Relaxed point defects in ScTaC (R-3m)

Each is one defect in a periodic cell, named by the atoms that it adds and removes. Nearby atoms may have rearranged, and its site needn't be the most stable one. Unless it was free, the lattice is the bulk crystal's, which may come from another functional.

O in place of one C atom (C23OSc24Ta24), relaxed in r2SCAN:
72
Lattice="-3.1717 -1.8312 -10.5183 -12.6866 -7.3246 -10.5183 -6.3433 7.3246 -21.0366" pbc="T T T"
C -19.03 -1.897 -34.215
Ta -19.028 -3.661 -33.074
Sc -17.501 -0.883 -32.904
Sc -14.217 0.883 -30.21
Ta -15.86 -1.832 -30.036
C -15.858 -3.581 -28.868
C -14.344 -0.957 -28.869
C -17.387 -0.948 -28.895
C -12.69 1.91 -28.867
Ta -17.419 -2.718 -27.619
Ta -14.319 -2.72 -27.603
Ta -15.871 -0.043 -27.616
Sc -12.686 -0.002 -27.589
Ta -11.133 2.774 -27.619
C -15.864 -1.821 -26.296
Ta -15.858 -3.609 -24.989
Ta -14.31 -0.923 -24.973
Sc -9.514 1.83 -25.002
Ta -12.694 1.873 -24.972
Ta -7.886 4.567 -24.976
C -14.343 -2.706 -23.724
C -11.167 2.789 -23.724
C -7.857 2.788 -23.722
Sc -15.858 -7.39 -22.386
Sc -14.216 -4.546 -22.382
Sc -12.689 -1.895 -22.381
Sc -11.045 0.948 -22.382
Sc -7.985 0.946 -22.381
Sc -9.514 3.598 -22.381
C -12.687 -3.662 -21.037
C -9.515 1.831 -21.037
Sc -14.33 -8.273 -19.688
Sc -12.687 -5.429 -19.692
Sc -14.216 -2.777 -19.692
Sc -11.157 -2.779 -19.692
Sc -9.513 0.064 -19.692
Sc -7.985 2.714 -19.692
Sc -6.344 5.559 -19.687
C -14.344 -4.619 -18.351
C -11.034 -4.621 -18.349
C -7.859 0.875 -18.349
Ta -14.316 -6.398 -17.097
Sc -12.688 -3.661 -17.071
Ta -9.507 -3.704 -17.101
Ta -7.891 -0.908 -17.101
Ta -6.343 1.777 -17.084
C -6.338 -0.01 -15.777
Sc -12.684 -7.323 -14.471
Ta -11.069 -4.606 -14.454
Ta -7.973 -4.603 -14.474
Sc -9.515 -1.83 -14.484
Ta -6.331 -1.789 -14.458
Ta -7.883 0.889 -14.471
Ta -4.783 0.886 -14.454
C -11.039 -6.373 -13.175
C -9.511 -3.741 -13.206
C -7.857 -0.874 -13.204
C -4.815 -0.883 -13.179
C -6.343 1.75 -13.206
Ta -9.51 -5.491 -12.036
Ta -6.341 0.001 -12.037
Sc -7.985 -2.714 -11.863
Sc -4.701 -0.948 -9.169
Ta -6.348 -3.665 -9
Ta -3.174 1.83 -9
C -4.819 -2.782 -7.861
C -3.172 0.066 -7.858
Ta -7.886 -4.553 -6.563
Sc -3.175 -1.833 -6.566
C -6.343 -3.662 -5.259
Sc -1.529 -0.883 -1.349
O 0 0 0
